Relaxed surfaces of GaAu8 (I4/mmm)

Miller indices refer to the conventional cell with roughly a = 8.7 Å, c = 4.1 Å. A slab's termination, or an adsorbate's site, needn't be the most stable one. Unless it was free, the lattice is the bulk crystal's, which may come from another functional.

A (301) slab (32 Au and 4 Ga atoms), relaxed in r2SCAN:
36
Lattice="8.7153 0 0 4.3517 7.5511 0 0 0 21.3833" pbc="T T F"
Ga 2.9 1.676 7.074
Au 5.762 1.667 7.105
Au 8.754 1.666 7.053
Au 4.321 4.16 7.105
Au 7.26 4.196 7.116
Au 10.187 4.166 7.108
Au 8.696 6.746 7.108
Au 5.815 6.753 7.053
Au 11.663 6.74 7.156
Ga 0.011 0.007 9.496
Au 2.844 0.016 9.515
Au 1.434 2.456 9.515
Au 4.322 2.498 9.522
Au 7.275 2.468 9.477
Au 8.715 5.036 9.472
Au 5.771 5.071 9.477
Au 11.594 5.047 9.554
Au 10.162 7.525 9.554
Au 7.288 0.827 11.829
Au 4.356 5.901 11.829
Au 1.45 0.838 11.911
Au 4.395 0.804 11.906
Au 2.891 3.407 11.906
Au 5.844 3.377 11.861
Au 8.732 3.419 11.868
Au 7.322 5.858 11.868
Ga 10.154 5.868 11.888
Au 11.57 6.686 14.227
Au 2.906 1.679 14.267
Au 5.845 1.715 14.279
Au 8.694 1.708 14.275
Au 4.404 4.208 14.279
Ga 7.266 4.199 14.31
Au 10.127 4.208 14.33
Au 5.821 6.68 14.275
Au 8.703 6.673 14.33

A (301) slab with CO2H added as an adsorbate (32 Au, 1 C, 4 Ga, 1 H and 2 O atoms), relaxed in r2SCAN with the first 18 atoms held:
40
Lattice="8.7153 0 0 4.3517 7.5511 0 0 0 21.3833" pbc="T T F"
Ga 2.9 1.676 5.824
Au 8.754 1.666 5.803
Au 5.815 6.753 5.803
Au 5.762 1.667 5.855
Au 4.321 4.16 5.855
Au 7.26 4.196 5.866
Au 10.187 4.166 5.858
Au 8.696 6.746 5.858
Au 11.663 6.74 5.906
Ga 0.011 0.007 8.246
Au 7.275 2.468 8.227
Au 8.715 5.036 8.222
Au 5.771 5.071 8.227
Au 2.844 0.016 8.265
Au 1.434 2.456 8.265
Au 4.322 2.498 8.272
Au 11.594 5.047 8.304
Au 10.162 7.525 8.304
Au 5.752 3.41 10.533
Ga 10.004 5.885 10.52
Au 1.404 0.818 10.589
Au 7.211 0.949 10.64
Au 8.684 3.494 10.575
Au 4.224 5.942 10.605
Au 2.934 3.327 10.651
Au 4.322 0.582 10.885
Au 7.148 5.693 11.399
Au 10.098 4.497 12.841
Au 11.354 6.964 13.008
Au 2.622 1.939 13.094
Au 5.558 1.949 13.132
Au 8.462 2.113 13.115
Au 5.405 7.135 13.1
Au 4.248 4.487 13.17
Ga 6.808 4.111 13.473
Au 8.502 7.105 13.503
O 7.397 4.937 15.171
C 8.043 6.009 15.18
H 8.898 7.23 16.303
O 8.407 6.403 16.391

A (301) slab with CO2H added as an adsorbate (32 Au, 1 C, 4 Ga, 1 H and 2 O atoms), relaxed in r2SCAN with the first 18 atoms held:
40
Lattice="8.7153 0 0 4.3517 7.5511 0 0 0 21.3833" pbc="T T F"
Ga 2.9 1.676 5.824
Au 8.754 1.666 5.803
Au 5.815 6.753 5.803
Au 5.762 1.667 5.855
Au 4.321 4.16 5.855
Au 7.26 4.196 5.866
Au 10.187 4.166 5.858
Au 8.696 6.746 5.858
Au 11.663 6.74 5.906
Ga 0.011 0.007 8.246
Au 7.275 2.468 8.227
Au 8.715 5.036 8.222
Au 5.771 5.071 8.227
Au 2.844 0.016 8.265
Au 1.434 2.456 8.265
Au 4.322 2.498 8.272
Au 11.594 5.047 8.304
Au 10.162 7.525 8.304
Au 7.335 0.805 10.592
Au 5.905 3.314 10.617
Au 8.795 3.405 10.604
Au 4.42 5.836 10.614
Ga 10.12 5.793 10.618
Au 4.416 0.749 10.667
Au 1.47 0.871 10.652
Au 7.353 5.828 10.662
Au 2.984 3.416 10.847
Au 11.498 6.428 12.834
Au 2.95 1.564 13.033
Au 5.721 6.764 12.985
Au 5.796 1.318 13.09
Au 8.59 1.675 13.114
Au 5.093 4.012 13.09
Au 10.127 4.028 13.188
Au 8.545 6.415 13.249
Ga 7.612 3.997 13.843
O 4.835 4.162 15.375
O 7.072 4.047 15.701
C 5.854 4.125 16.08
H 5.722 4.164 17.171

A (301) slab with CO2H added as an adsorbate (32 Au, 1 C, 4 Ga, 1 H and 2 O atoms), relaxed in r2SCAN with the first 18 atoms held:
40
Lattice="8.7153 0 0 4.3517 7.5511 0 0 0 21.3833" pbc="T T F"
Ga 2.9 1.676 5.824
Au 8.754 1.666 5.803
Au 5.815 6.753 5.803
Au 5.762 1.667 5.855
Au 4.321 4.16 5.855
Au 7.26 4.196 5.866
Au 10.187 4.166 5.858
Au 8.696 6.746 5.858
Au 11.663 6.74 5.906
Ga 0.011 0.007 8.246
Au 7.275 2.468 8.227
Au 8.715 5.036 8.222
Au 5.771 5.071 8.227
Au 2.844 0.016 8.265
Au 1.434 2.456 8.265
Au 4.322 2.498 8.272
Au 11.594 5.047 8.304
Au 10.162 7.525 8.304
Au 7.298 0.806 10.545
Au 4.363 0.76 10.606
Au 5.877 3.359 10.574
Au 8.767 3.472 10.628
Au 4.414 5.88 10.585
Au 1.417 0.887 10.674
Au 2.901 3.47 10.686
Au 7.368 5.838 10.662
Ga 8.998 6.533 12.543
Au 11.593 6.579 12.848
Au 5.713 1.469 12.951
Au 2.84 1.72 13.011
Au 4.576 4.156 13.034
Au 8.616 1.82 13.069
Au 10.134 4.207 13.051
Au 5.699 6.818 13.05
Ga 6.878 3.417 14.117
Au 7.815 5.758 14.525
O 6.629 3.164 16.028
O 7.25 5.236 16.662
C 6.825 4.092 16.881
H 6.581 3.821 17.918

A (301) slab (32 Au and 4 Ga atoms), relaxed in r2SCAN with the first 18 atoms held:
36
Lattice="8.7153 0 0 4.3517 7.5511 0 0 0 21.3833" pbc="T T F"
Ga 2.9 1.676 5.824
Au 8.754 1.666 5.803
Au 5.815 6.753 5.803
Au 5.762 1.667 5.855
Au 4.321 4.16 5.855
Au 7.26 4.196 5.866
Au 10.187 4.166 5.858
Au 8.696 6.746 5.858
Au 11.663 6.74 5.906
Ga 0.011 0.007 8.246
Au 7.275 2.468 8.227
Au 8.715 5.036 8.222
Au 5.771 5.071 8.227
Au 2.844 0.016 8.265
Au 1.434 2.456 8.265
Au 4.322 2.498 8.272
Au 11.594 5.047 8.304
Au 10.162 7.525 8.304
Au 7.336 0.857 10.592
Au 5.897 3.364 10.62
Au 8.805 3.506 10.647
Au 4.336 5.89 10.615
Au 7.285 5.864 10.63
Au 4.46 0.735 10.705
Au 1.485 0.875 10.683
Au 2.986 3.363 10.677
Ga 10.19 5.859 10.884
Au 11.629 6.729 13.049
Au 3.015 1.655 13.052
Au 5.884 1.669 13.084
Au 8.731 1.84 13.068
Au 4.622 4.211 13.106
Au 5.8 6.802 13.063
Au 10.369 4.185 13.166
Au 8.659 6.478 13.171
Ga 7.314 4.148 13.388
